Relaxed structures from a DFT study of Sn on N's site at the I1 stacking fault on (0001) in GaN (P63mc)

They can include metastable forms and reference structures, such as a clean host or a free molecule. Learned potentials proposed many of the starting structures, and made any amorphous part.

A guest at one site (Ga108N107Sn, charge -1), relaxed in r2SCAN:
216
Lattice="9.551 -5.5143 0 0 11.0286 0 -1.5918 0.9191 23.3344" pbc="T T T"
N 4.775 -2.757 1.94
N 7.958 -2.759 1.944
N 3.185 -0.001 1.94
N 6.365 0.001 1.935
N 1.592 2.756 1.943
N 4.776 2.755 1.94
N 7.958 2.756 1.94
N 0.001 5.515 1.944
N 3.183 5.515 1.941
N 6.368 5.514 1.937
N 1.591 8.27 1.937
N -0.001 11.028 1.941
Ga 4.778 -0.921 2.578
Ga 7.955 -0.918 2.571
Ga -0.001 1.837 2.58
Ga 3.185 1.837 2.579
Ga 6.37 1.835 2.578
Ga 1.592 4.595 2.58
Ga 4.778 4.596 2.572
Ga 7.956 4.593 2.577
Ga 6.364 7.35 2.578
Ga 0 7.356 2.578
Ga 3.183 7.355 2.577
Ga 1.592 10.106 2.572
N 4.782 -0.924 4.52
N 7.952 -0.915 4.511
N -0.004 1.835 4.526
N 3.188 1.835 4.526
N 6.374 1.834 4.52
N 1.592 4.599 4.526
N 4.782 4.599 4.511
N 7.952 4.591 4.52
N 6.36 7.348 4.521
N 0 7.36 4.521
N 3.184 7.36 4.52
N 1.592 10.101 4.511
Ga 7.946 -2.75 5.148
Ga 3.184 -0.016 5.149
Ga 4.789 2.764 5.149
Ga -0.013 5.522 5.148
Ga 3.197 5.522 5.149
Ga 0 11.013 5.149
Ga 4.775 -2.758 5.175
Ga 6.366 0 5.174
Ga 1.592 2.757 5.16
Ga 7.959 2.757 5.175
Ga 6.369 5.514 5.174
Ga 1.592 8.269 5.174
N 4.775 -2.758 7.119
N 7.931 -2.742 7.082
N 3.184 -0.032 7.082
N 6.363 0.002 7.119
N 1.592 2.757 7.11
N 4.803 2.772 7.082
N 7.959 2.757 7.119
N -0.028 5.53 7.082
N 3.211 5.53 7.082
N 6.371 5.516 7.119
N 1.592 8.266 7.119
N -0.001 10.996 7.082
Ga -0.049 1.809 7.672
Ga 3.233 1.809 7.673
Ga 1.592 4.651 7.672
Ga 4.776 -0.922 7.771
Ga 7.957 -0.918 7.767
Ga 6.37 1.838 7.771
Ga 4.778 4.596 7.767
Ga 7.958 4.592 7.771
Ga -0.002 7.354 7.771
Ga 3.186 7.354 7.771
Ga 6.364 7.353 7.771
Ga 1.592 10.106 7.767
N -0.084 1.789 9.581
N 3.268 1.789 9.581
N 1.592 4.692 9.581
N 1.592 -0.919 9.719
N 4.78 -0.924 9.715
N 7.96 -0.92 9.719
N 6.373 1.836 9.715
N 4.775 4.594 9.719
N 7.954 4.59 9.715
N 6.361 7.35 9.715
N -0.001 7.358 9.715
N 3.185 7.358 9.715
Ga 1.592 2.757 9.938
Ga 4.775 -2.758 10.359
Ga 7.964 -2.759 10.369
Ga 0.001 0.004 10.369
Ga 3.182 0.004 10.369
Ga 6.364 0.001 10.37
Ga 4.771 2.755 10.369
Ga 7.959 2.757 10.359
Ga 0.003 5.511 10.369
Ga 3.18 5.511 10.369
Ga 6.37 5.516 10.37
Ga 1.592 8.268 10.37
N 4.775 -2.757 12.306
N 7.811 -2.75 12.327
N 3.251 -0.132 12.327
N 6.34 0.015 12.33
Sn 1.592 2.757 12.271
N 4.923 2.764 12.327
N 7.959 2.756 12.306
N 6.394 5.529 12.33
N -0.08 5.638 12.327
N 3.264 5.638 12.327
N 1.592 8.24 12.33
N -0.068 10.897 12.327
Ga 7.99 -4.578 12.979
Ga 6.286 -1.809 12.975
Ga 4.745 0.936 12.979
Ga 7.893 0.973 12.975
Ga 6.448 3.706 12.975
Ga 1.592 6.397 12.979
Ga 4.842 6.488 12.975
Ga -0.015 9.105 12.975
Ga 3.198 9.105 12.975
Ga 1.591 0.574 13.084
Ga -0.299 3.848 13.084
Ga 3.483 3.848 13.084
N 7.966 -4.592 14.946
N 6.347 -1.83 14.941
N 4.769 0.922 14.946
N 7.941 0.932 14.941
N 6.388 3.684 14.941
N 1.592 6.425 14.946
N 4.793 6.446 14.941
N -0.003 9.168 14.941
N 3.186 9.168 14.941
N 1.592 0.824 15.042
N -0.082 3.723 15.042
N 3.265 3.723 15.042
Ga 1.592 2.757 15.462
Ga 4.775 -2.758 15.587
Ga 7.923 -2.763 15.611
Ga 3.206 -0.029 15.61
Ga 6.362 0.003 15.575
Ga 4.811 2.751 15.61
Ga 7.959 2.756 15.587
Ga -0.013 5.547 15.61
Ga 3.197 5.547 15.61
Ga 6.373 5.517 15.575
Ga 1.592 8.264 15.575
Ga -0.023 11 15.611
N 4.776 -2.758 17.541
N 6.37 -0.002 17.534
N 1.592 2.757 17.48
N 7.959 2.756 17.541
N 6.364 5.512 17.535
N 1.592 8.274 17.535
N 7.942 -2.767 17.559
N 3.2 -0.01 17.559
N 4.792 2.747 17.559
N 0 5.533 17.559
N 3.184 5.533 17.559
N -0.017 11.018 17.559
Ga 1.592 0.927 18.133
Ga 0.007 3.672 18.133
Ga 3.176 3.672 18.133
Ga 6.363 -1.836 18.175
Ga 4.784 0.913 18.18
Ga 7.954 0.921 18.175
Ga 6.372 3.679 18.175
Ga 1.592 6.442 18.18
Ga 4.78 6.435 18.175
Ga 7.951 6.428 18.18
Ga 0 9.185 18.175
Ga 3.183 9.184 18.175
N 6.365 -1.836 20.125
N 1.591 0.921 20.1
N 4.778 0.917 20.128
N 7.955 0.919 20.125
N 0.001 3.675 20.1
N 3.182 3.675 20.1
N 6.37 3.678 20.124
N 1.591 6.435 20.128
N 4.779 6.434 20.125
N 7.957 6.432 20.128
N 0.001 9.186 20.125
N 3.182 9.186 20.124
Ga 7.963 -2.755 20.743
Ga 0.004 0.002 20.742
Ga 3.179 0.001 20.741
Ga 1.591 2.757 20.734
Ga 4.772 2.76 20.741
Ga -0.001 5.509 20.743
Ga 3.184 5.509 20.742
Ga 4.775 -2.757 20.754
Ga 6.367 0 20.757
Ga 7.959 2.756 20.754
Ga 6.368 5.514 20.756
Ga 1.592 8.27 20.756
N 4.776 -2.757 22.7
N 7.96 -2.756 22.695
N 0.001 0 22.694
N 3.181 0 22.692
N 6.368 -0.001 22.704
N 1.591 2.757 22.689
N 4.774 2.758 22.692
N 7.959 2.756 22.7
N -0.001 5.512 22.695
N 3.184 5.512 22.694
N 6.368 5.514 22.702
N 1.592 8.271 22.702
Ga 3.183 -1.837 23.329
Ga 6.368 -1.84 23.332
Ga -1.591 0.92 23.328
Ga 1.592 0.92 23.327
Ga 4.772 0.92 23.324
Ga 0.001 3.675 23.329
Ga 3.182 3.674 23.327
Ga 6.365 3.675 23.329
Ga -1.59 6.432 23.332
Ga 1.591 6.431 23.328
Ga 4.774 6.432 23.328
Ga 0 9.191 23.328

A guest at one site (Ga108N107Sn, charge -1), relaxed in r2SCAN:
216
Lattice="9.551 -5.5143 0 0 11.0286 0 -1.5918 0.9191 23.3344" pbc="T T T"
N 7.951 -2.753 1.927
N 3.184 -0.006 1.93
N 6.373 -0.004 1.917
N 1.586 2.76 1.93
N 4.78 2.76 1.93
N 7.966 2.762 1.927
N -0.008 5.518 1.927
N 3.183 5.521 1.918
N 6.375 5.518 1.927
N 1.592 8.262 1.927
N 4.775 8.263 1.927
N -0.007 11.025 1.918
Ga 6.367 -3.676 2.582
Ga 4.788 -0.927 2.555
Ga 7.958 -0.919 2.582
Ga -0.014 1.831 2.555
Ga 3.183 1.838 2.56
Ga 6.38 1.831 2.555
Ga 1.59 4.61 2.555
Ga 4.776 4.61 2.555
Ga 7.959 4.595 2.582
Ga -0.001 7.352 2.582
Ga 3.183 7.352 2.582
Ga 1.579 10.101 2.555
N 6.367 -3.676 4.525
N 4.801 -0.937 4.488
N 7.958 -0.919 4.527
N -0.029 1.824 4.488
N 3.183 1.838 4.506
N 6.395 1.824 4.488
N 1.589 4.626 4.488
N 4.777 4.626 4.488
N 7.96 4.595 4.527
N 0 7.352 4.525
N 3.183 7.351 4.527
N 1.566 10.092 4.488
Ga 3.183 -0.051 5.075
Ga 1.547 2.782 5.075
Ga 4.819 2.782 5.075
Ga 7.954 -2.756 5.176
Ga 0.004 0.002 5.177
Ga 6.363 0.002 5.177
Ga 7.963 2.758 5.176
Ga -0.004 5.517 5.176
Ga 3.183 5.509 5.177
Ga 6.37 5.517 5.176
Ga 1.59 8.267 5.176
Ga 4.776 8.267 5.176
N 3.183 -0.089 6.979
N 1.514 2.802 6.978
N 4.852 2.802 6.979
N 7.947 -2.748 7.12
N 0.02 0.011 7.132
N 6.347 0.011 7.132
N 7.97 2.767 7.12
N -0.015 5.519 7.12
N 3.183 5.491 7.132
N 6.381 5.519 7.12
N 1.594 8.257 7.12
N 4.772 8.257 7.12
Ga 3.183 1.838 7.374
Ga 6.367 -3.676 7.768
Ga 1.616 -0.925 7.775
Ga 4.751 -0.925 7.775
Ga 7.942 -0.91 7.772
Ga 0.007 1.862 7.775
Ga 6.36 1.862 7.775
Ga 1.574 4.577 7.775
Ga 4.792 4.577 7.775
Ga 7.975 4.605 7.772
Ga 3.183 7.333 7.772
Ga 0 7.352 7.768
N 6.367 -3.676 9.717
N 4.824 -1.058 9.732
N 7.918 -0.896 9.727
Sn 3.184 1.838 9.716
N -0.145 1.865 9.731
N 6.512 1.865 9.732
N 7.999 4.618 9.727
N 1.496 4.706 9.731
N 4.871 4.707 9.731
N 3.183 7.305 9.727
N 0 7.352 9.717
N 1.542 9.97 9.732
Ga 7.876 -2.714 10.376
Ga 0.046 0.027 10.357
Ga 6.32 0.027 10.357
Ga 8.042 2.8 10.376
Ga 3.183 5.46 10.357
Ga -0.079 5.564 10.376
Ga 6.446 5.565 10.376
Ga 1.587 8.178 10.376
Ga 4.779 8.178 10.376
Ga 3.183 -0.345 10.523
Ga 1.293 2.929 10.523
Ga 5.074 2.929 10.523
N 7.932 -2.735 12.345
N 0.014 0.008 12.328
N 6.352 0.008 12.328
N 7.986 2.779 12.345
N -0.034 5.526 12.345
N 3.183 5.497 12.328
N 6.4 5.526 12.345
N 1.597 8.236 12.345
N 4.769 8.237 12.345
N 3.183 -0.097 12.479
N 1.507 2.805 12.479
N 4.859 2.805 12.48
Ga 7.98 -4.573 12.975
Ga 6.337 -1.831 12.975
Ga 1.598 0.923 12.976
Ga 4.768 0.923 12.976
Ga 7.937 0.941 12.975
Ga 3.183 3.668 12.976
Ga 1.582 6.403 12.975
Ga 4.784 6.403 12.975
Ga 0.03 9.198 12.975
Ga -0.069 3.715 13.053
Ga 6.435 3.716 13.053
Ga 3.183 9.111 13.053
N 7.967 -4.586 14.936
N 6.355 -1.836 14.936
N 1.592 0.919 14.945
N 4.775 0.919 14.944
N 7.951 0.928 14.936
N 3.183 3.676 14.945
N 1.587 6.421 14.936
N 4.779 6.421 14.936
N 0.012 9.193 14.936
N -0.03 3.693 14.991
N 6.396 3.693 14.991
N 3.183 9.156 14.991
Ga 7.941 -2.755 15.585
Ga 0.005 0.003 15.569
Ga 3.183 -0.007 15.559
Ga 6.361 0.003 15.569
Ga 1.585 2.76 15.559
Ga 4.781 2.76 15.559
Ga 7.976 2.76 15.584
Ga -0.012 5.528 15.585
Ga 3.183 5.507 15.569
Ga 6.378 5.528 15.585
Ga 1.585 8.254 15.585
Ga 4.781 8.255 15.584
N 7.953 -2.759 17.533
N 3.183 -0.002 17.519
N 6.368 -0.001 17.523
N 1.589 2.758 17.52
N 4.777 2.758 17.519
N 7.965 2.756 17.533
N -0.002 5.52 17.533
N 3.183 5.516 17.523
N 6.369 5.52 17.533
N 1.587 8.266 17.533
N 4.779 8.266 17.533
N -0.002 11.028 17.523
Ga 3.183 -1.839 18.148
Ga 1.593 0.92 18.148
Ga 4.773 0.92 18.147
Ga 3.183 3.674 18.148
Ga 6.367 3.676 18.148
Ga 7.961 -4.595 18.162
Ga 6.365 -1.837 18.16
Ga 7.957 0.919 18.16
Ga -0.001 3.676 18.15
Ga 1.592 6.43 18.162
Ga 4.774 6.431 18.16
Ga 0.001 9.192 18.161
N 7.96 -4.595 20.109
N 3.184 -1.839 20.099
N 6.366 -1.838 20.107
N 1.592 0.919 20.1
N 4.774 0.919 20.099
N 7.958 0.919 20.107
N -0.001 3.676 20.102
N 3.183 3.676 20.1
N 6.367 3.676 20.099
N 1.592 6.431 20.109
N 4.774 6.432 20.107
N 0 9.192 20.107
Ga 7.959 -2.756 20.738
Ga 0.002 0 20.739
Ga 3.183 -0.001 20.733
Ga 6.365 0.001 20.735
Ga 1.592 2.757 20.734
Ga 4.775 2.757 20.733
Ga 7.958 2.758 20.736
Ga -0.002 5.513 20.738
Ga 3.184 5.512 20.739
Ga 6.367 5.513 20.734
Ga 1.593 8.272 20.734
Ga 4.774 8.271 20.736
N 4.775 -2.757 22.681
N 7.957 -2.756 22.684
N 3.183 -0.002 22.68
N 6.367 0 22.678
N 1.591 2.757 22.683
N 4.777 2.758 22.68
N 7.959 2.757 22.681
N -0.003 5.515 22.684
N 3.185 5.514 22.684
N 6.366 5.513 22.678
N 1.592 8.273 22.678
N 0 11.027 22.684
Ga 6.363 -1.836 23.319
Ga 1.592 0.917 23.319
Ga 4.777 0.918 23.312
Ga 7.955 0.921 23.319
Ga -0.002 3.677 23.32
Ga 3.185 3.676 23.319
Ga 6.37 3.678 23.319
Ga 1.591 6.436 23.313
Ga 4.779 6.435 23.319
Ga 7.956 6.432 23.313
Ga 0 9.186 23.319
Ga 3.183 9.187 23.319

A guest at one site (Ga108N107Sn, charge -1), relaxed in r2SCAN:
216
Lattice="9.551 -5.5143 0 0 11.0286 0 -1.5918 0.9191 23.3344" pbc="T T T"
Ga 4.777 -2.753 -0.001
Ga 7.96 -2.758 0.015
Ga 6.365 -0.004 -0.001
Ga 1.597 2.756 0.001
Ga 4.772 2.755 -0.001
Ga 7.959 2.757 0.015
Ga 0.001 5.514 0.012
Ga 3.184 5.515 0.015
Ga 6.368 5.514 0.012
Ga 1.591 8.275 -0.001
Ga 0.003 11.025 0.001
N 3.185 -0.001 1.947
N 4.777 -2.756 1.95
N 7.96 -2.757 1.96
N 6.367 -0.002 1.95
N 1.594 2.757 1.953
N 4.774 2.756 1.95
N 7.96 2.757 1.96
N 0.001 5.514 1.958
N 3.184 5.514 1.96
N 6.368 5.514 1.958
N 1.592 8.273 1.95
N 0.001 11.027 1.953
Ga 6.366 -3.676 2.587
Ga 1.594 -0.919 2.584
Ga 4.776 -0.919 2.585
Ga 7.958 -0.918 2.587
Ga 0.002 1.837 2.586
Ga 3.185 1.837 2.584
Ga 6.366 1.836 2.583
Ga 1.592 4.595 2.59
Ga 4.776 4.593 2.587
Ga 7.96 4.595 2.59
Ga 0.002 7.353 2.587
Ga 3.184 7.355 2.583
N 6.367 -3.677 4.531
N 4.779 -0.921 4.533
N 7.96 -0.919 4.531
N -0.001 1.838 4.533
N 3.186 1.838 4.532
N 6.367 1.837 4.528
N 1.592 4.599 4.536
N 4.775 4.594 4.531
N 7.956 4.593 4.536
N 0.001 7.353 4.531
N 3.185 7.353 4.528
N 1.593 10.107 4.532
Ga 7.956 -2.755 5.169
Ga 3.187 -0.002 5.165
Ga 6.372 0.002 5.169
Ga 1.593 2.759 5.165
Ga 4.78 2.758 5.169
Ga 7.958 2.752 5.169
Ga -0.004 5.517 5.17
Ga 3.188 5.518 5.169
Ga 6.363 5.516 5.17
Ga 1.593 8.267 5.169
Ga 4.776 8.267 5.169
Ga -0.001 11.027 5.165
N 7.952 -2.753 7.111
N 3.191 -0.004 7.107
N 6.378 0.003 7.111
N 7.957 2.746 7.111
N 1.593 2.765 7.108
N 4.784 2.761 7.112
N -0.008 5.522 7.111
N 3.192 5.522 7.111
N 6.357 5.517 7.111
N 1.592 8.262 7.112
N 4.779 8.26 7.111
N -0.006 11.024 7.108
Ga 4.795 -0.93 7.732
Ga -0.006 1.841 7.735
Ga 3.191 1.841 7.735
Ga 1.593 4.617 7.732
Ga 7.941 4.584 7.732
Ga 1.593 10.102 7.735
Ga 7.963 -0.92 7.769
Ga 6.366 1.835 7.77
Ga 4.772 4.595 7.769
Ga 6.37 7.349 7.769
Ga -0.001 7.356 7.769
Ga 3.186 7.356 7.77
N 4.819 -0.944 9.66
N 7.973 -0.923 9.716
N -0.003 1.84 9.669
N 3.188 1.84 9.67
N 6.358 1.828 9.717
N 1.592 4.645 9.659
N 4.763 4.591 9.716
N 7.917 4.57 9.659
N 6.378 7.343 9.716
N -0.002 7.366 9.716
N 3.187 7.365 9.717
N 1.592 10.105 9.67
Ga 3.226 -0.025 10.249
Ga 1.592 2.805 10.248
Ga -0.042 11.004 10.249
Ga 4.789 -2.758 10.36
Ga 7.973 -2.765 10.367
Ga 6.375 -0.012 10.36
Ga 4.763 2.749 10.367
Ga 7.946 2.756 10.36
Ga 0.007 5.526 10.36
Ga 3.178 5.526 10.36
Ga 6.36 5.503 10.36
Ga 1.592 8.286 10.367
N 3.259 -0.043 12.154
N 1.592 2.843 12.154
N -0.074 10.985 12.154
N 4.794 -2.759 12.307
N 7.981 -2.77 12.322
N 6.378 -0.015 12.307
N 4.755 2.745 12.323
N 7.942 2.755 12.306
N 0.008 5.53 12.306
N 3.176 5.53 12.306
N 6.358 5.499 12.306
N 1.592 8.295 12.323
Ga 1.592 0.919 12.549
Ga 3.201 -1.82 12.961
Ga 6.388 -1.85 12.97
Ga 4.768 0.895 12.961
Ga 7.96 0.919 12.952
Ga 0.025 3.681 12.961
Ga 3.16 3.681 12.961
Ga 6.348 3.664 12.97
Ga 4.776 6.433 12.952
Ga 7.967 6.409 12.961
Ga 1.592 6.456 12.969
Ga -0.016 9.209 12.961
N 6.406 -1.861 14.927
Sn 1.592 0.919 14.881
N 4.921 0.896 14.918
N 7.96 0.918 14.899
N 6.33 3.654 14.927
N -0.052 3.813 14.918
N 3.237 3.813 14.918
N 4.776 6.433 14.899
N 7.814 6.41 14.918
N 1.592 6.477 14.927
N -0.092 9.076 14.918
N 3.277 9.076 14.918
Ga 8.006 -2.784 15.559
Ga 6.452 -0.036 15.567
Ga 4.73 2.73 15.559
Ga 7.887 2.702 15.567
Ga 6.284 5.478 15.567
Ga -0.01 5.604 15.567
Ga 3.195 5.604 15.567
Ga 4.849 8.217 15.567
Ga 1.592 8.324 15.559
Ga 3.482 -0.172 15.697
Ga 1.593 3.101 15.697
Ga -0.298 10.856 15.697
N 7.97 -2.763 17.531
N 6.389 -0.009 17.533
N 7.941 2.743 17.533
N 4.766 2.751 17.531
N -0.002 5.537 17.533
N 3.187 5.537 17.533
N 6.347 5.505 17.533
N 1.592 8.283 17.531
N 4.794 8.257 17.533
N 3.265 -0.047 17.648
N 1.592 2.851 17.648
N -0.081 10.981 17.648
Ga 1.592 0.919 18.069
Ga 6.376 -1.843 18.164
Ga 4.814 0.925 18.206
Ga 7.96 0.919 18.179
Ga -0.024 3.706 18.206
Ga 3.209 3.706 18.206
Ga 6.36 3.671 18.164
Ga 1.592 6.442 18.164
Ga 4.776 6.433 18.179
Ga 7.921 6.44 18.206
Ga -0.013 9.154 18.206
Ga 3.198 9.154 18.206
N 6.366 -1.837 20.125
N 1.592 0.919 20.08
N 7.96 0.919 20.133
N 6.37 3.677 20.125
N 1.592 6.43 20.125
N 4.776 6.433 20.133
N 7.942 -4.586 20.154
N 4.794 0.929 20.154
N -0.017 3.686 20.154
N 3.202 3.686 20.154
N 0 9.17 20.154
N 3.184 9.17 20.154
Ga 0.006 0.003 20.728
Ga 3.179 0.003 20.728
Ga 1.592 2.75 20.728
Ga 4.782 -2.76 20.767
Ga 7.951 -2.752 20.775
Ga 6.373 -0.004 20.767
Ga 4.785 2.762 20.774
Ga 7.954 2.754 20.767
Ga 0.001 5.52 20.768
Ga 3.184 5.521 20.767
Ga 6.363 5.51 20.768
Ga 1.592 8.261 20.774
N 4.78 -2.759 22.717
N 7.958 -2.756 22.722
N 0.001 0.001 22.694
N 3.183 0 22.693
N 6.371 -0.004 22.717
N 1.592 2.755 22.694
N 4.778 2.758 22.721
N 7.955 2.756 22.717
N 0.002 5.518 22.717
N 3.183 5.518 22.717
N 6.365 5.511 22.717
N 1.592 8.268 22.721
Ga 1.592 0.919 23.327

A guest at one site (Ga108N107Sn, charge -1), relaxed in r2SCAN:
216
Lattice="9.551 -5.5143 0 0 11.0286 0 -1.5918 0.9191 23.3344" pbc="T T T"
N 4.776 -2.757 1.934
N 7.929 -2.742 1.894
N 3.186 -0.033 1.894
N 6.367 0 1.935
N 1.592 2.757 1.914
N 4.805 2.772 1.894
N 7.959 2.757 1.934
N -0.028 5.533 1.894
N 3.211 5.533 1.894
N 6.367 5.514 1.935
N 1.592 8.272 1.935
N -0.002 10.995 1.894
Ga -0.047 1.811 2.477
Ga 3.231 1.811 2.478
Ga 1.592 4.65 2.478
Ga 1.592 -0.916 2.585
Ga 4.779 -0.922 2.586
Ga 7.962 -0.921 2.585
Ga 6.372 1.836 2.586
Ga 4.773 4.594 2.585
Ga 7.955 4.592 2.586
Ga 0 7.357 2.586
Ga 3.184 7.357 2.586
Ga 6.363 7.351 2.586
N -0.081 1.791 4.38
N 3.265 1.792 4.381
N 1.592 4.688 4.381
N 1.592 -0.898 4.539
N 4.79 -0.923 4.529
N 7.977 -0.93 4.539
N 6.378 1.828 4.529
N 4.758 4.585 4.539
N 7.945 4.591 4.529
N 6.357 7.342 4.529
N 0.004 7.367 4.529
N 3.18 7.367 4.529
Ga 1.592 2.757 4.754
Ga 4.776 -2.757 5.175
Ga 7.967 -2.779 5.183
Ga -0.015 0.017 5.183
Ga 3.199 0.018 5.183
Ga 6.383 -0.009 5.186
Ga 4.768 2.735 5.183
Ga 7.959 2.757 5.175
Ga 0.023 5.518 5.183
Ga 3.161 5.519 5.183
Ga 6.352 5.505 5.186
Ga 1.592 8.29 5.186
N 4.775 -2.757 7.121
N 7.814 -2.779 7.139
N 3.275 -0.115 7.139
N 6.405 -0.022 7.144
N 4.921 2.736 7.139
Sn 1.592 2.757 7.089
N 7.959 2.757 7.121
N 6.33 5.493 7.144
N -0.054 5.651 7.139
N 3.238 5.651 7.139
N 1.592 8.314 7.144
N -0.091 10.913 7.139
Ga 4.848 -0.973 7.787
Ga 1.592 -0.868 7.78
Ga 8.004 -0.945 7.78
Ga 6.451 1.803 7.787
Ga 7.887 4.541 7.787
Ga 4.731 4.57 7.78
Ga 6.284 7.317 7.787
Ga -0.011 7.442 7.787
Ga 3.195 7.442 7.787
Ga -0.295 1.668 7.916
Ga 3.479 1.668 7.916
Ga 1.592 4.936 7.915
N 1.592 -0.906 9.753
N 4.795 -0.933 9.753
N 7.97 -0.926 9.753
N 6.389 1.828 9.753
N 4.765 4.589 9.753
N 7.94 4.581 9.753
N 6.346 7.343 9.753
N -0.002 7.376 9.753
N 3.187 7.376 9.753
N -0.081 1.791 9.865
N 3.265 1.791 9.865
N 1.592 4.689 9.865
Ga 1.592 2.757 10.288
Ga 4.776 -2.757 10.399
Ga 7.922 -2.753 10.424
Ga 3.199 -0.035 10.424
Ga 6.377 -0.005 10.382
Ga 4.813 2.761 10.424
Ga 7.959 2.757 10.399
Ga -0.022 5.545 10.424
Ga 3.206 5.545 10.424
Ga 6.358 5.509 10.382
Ga 1.592 8.282 10.382
Ga -0.015 10.994 10.424
N 6.364 0.002 12.345
N 1.592 2.757 12.304
N 6.371 5.517 12.345
N 1.592 8.267 12.345
N 4.776 -2.757 12.356
N 7.942 -2.748 12.374
N 3.185 -0.02 12.374
N 4.793 2.766 12.374
N 7.959 2.757 12.356
N -0.017 5.525 12.374
N 3.201 5.525 12.374
N -0.001 11.009 12.374
Ga 7.962 -4.594 12.98
Ga 6.358 -1.829 12.995
Ga 1.592 0.927 12.964
Ga 4.773 0.92 12.98
Ga 7.946 0.922 12.995
Ga 0.007 3.672 12.965
Ga 3.176 3.672 12.964
Ga 6.377 3.686 12.994
Ga 1.592 6.43 12.98
Ga 4.788 6.436 12.995
Ga 0.004 9.178 12.995
Ga 3.18 9.178 12.994
N 7.96 -4.595 14.934
N 6.363 -1.834 14.943
N 1.592 0.922 14.924
N 4.775 0.919 14.933
N 7.954 0.92 14.943
N 0.002 3.675 14.925
N 3.181 3.675 14.924
N 6.372 3.68 14.942
N 1.592 6.432 14.933
N 4.781 6.435 14.943
N 0.002 9.185 14.943
N 3.182 9.184 14.942
Ga 4.776 -2.757 15.571
Ga 7.961 -2.755 15.558
Ga 0.003 0.001 15.558
Ga 3.181 0 15.556
Ga 6.363 0.002 15.571
Ga 1.592 2.757 15.558
Ga 4.774 2.759 15.556
Ga 7.959 2.757 15.571
Ga -0.001 5.511 15.558
Ga 3.184 5.511 15.558
Ga 6.372 5.517 15.57
Ga 1.592 8.266 15.57
N 4.776 -2.757 17.517
N 7.96 -2.756 17.51
N 0.001 0.001 17.509
N 3.182 0 17.507
N 6.367 0 17.518
N 1.592 2.757 17.509
N 4.775 2.758 17.507
N 7.959 2.757 17.517
N 0 5.513 17.51
N 3.184 5.513 17.509
N 6.369 5.515 17.516
N 1.592 8.27 17.516
Ga 7.961 -4.594 18.144
Ga 3.183 -1.837 18.144
Ga 6.368 -1.839 18.146
Ga 1.593 0.919 18.142
Ga 4.773 0.921 18.141
Ga 7.96 0.919 18.146
Ga 0.001 3.676 18.144
Ga 3.184 3.675 18.142
Ga 6.366 3.676 18.144
Ga 1.592 6.431 18.144
Ga 4.775 6.433 18.143
Ga 0 9.191 18.143
N 3.184 -1.837 20.088
N 6.366 -1.839 20.092
N 1.594 0.918 20.089
N 4.773 0.92 20.085
N 7.96 0.921 20.092
N 0 3.676 20.092
N 3.186 3.675 20.089
N 6.367 3.676 20.088
N 1.592 6.435 20.091
N 4.776 6.434 20.086
N 7.958 6.433 20.091
N 0 9.19 20.086
Ga 7.958 -2.758 20.728
Ga 3.187 -0.001 20.727
Ga 6.364 0.002 20.72
Ga 1.594 2.756 20.727
Ga 4.779 2.755 20.727
Ga 7.96 2.762 20.727
Ga 0 5.516 20.728
Ga 3.187 5.515 20.721
Ga 6.364 5.512 20.727
Ga 1.592 8.275 20.727
Ga 4.772 8.269 20.727
Ga 0.001 11.025 20.721
N 7.954 -2.76 22.673
N 3.192 -0.004 22.669
N 6.36 0.004 22.659
N 1.597 2.754 22.672
N 4.783 2.752 22.669
N 7.959 2.766 22.669
N 0 5.52 22.673
N 3.19 5.518 22.659
N 6.36 5.51 22.669
N 1.592 8.28 22.669
N 4.768 8.267 22.669
N 0 11.021 22.659
Ga 3.184 -1.838 23.325
Ga 6.353 -1.831 23.296
Ga 1.593 0.903 23.296
Ga 4.776 0.919 23.324
Ga 7.946 0.928 23.296
Ga 0 3.676 23.302
Ga 3.198 3.683 23.297
Ga 6.367 3.676 23.325
Ga 1.606 6.442 23.296
Ga 4.776 6.433 23.324
Ga 7.958 6.417 23.296
Ga 0 9.191 23.324
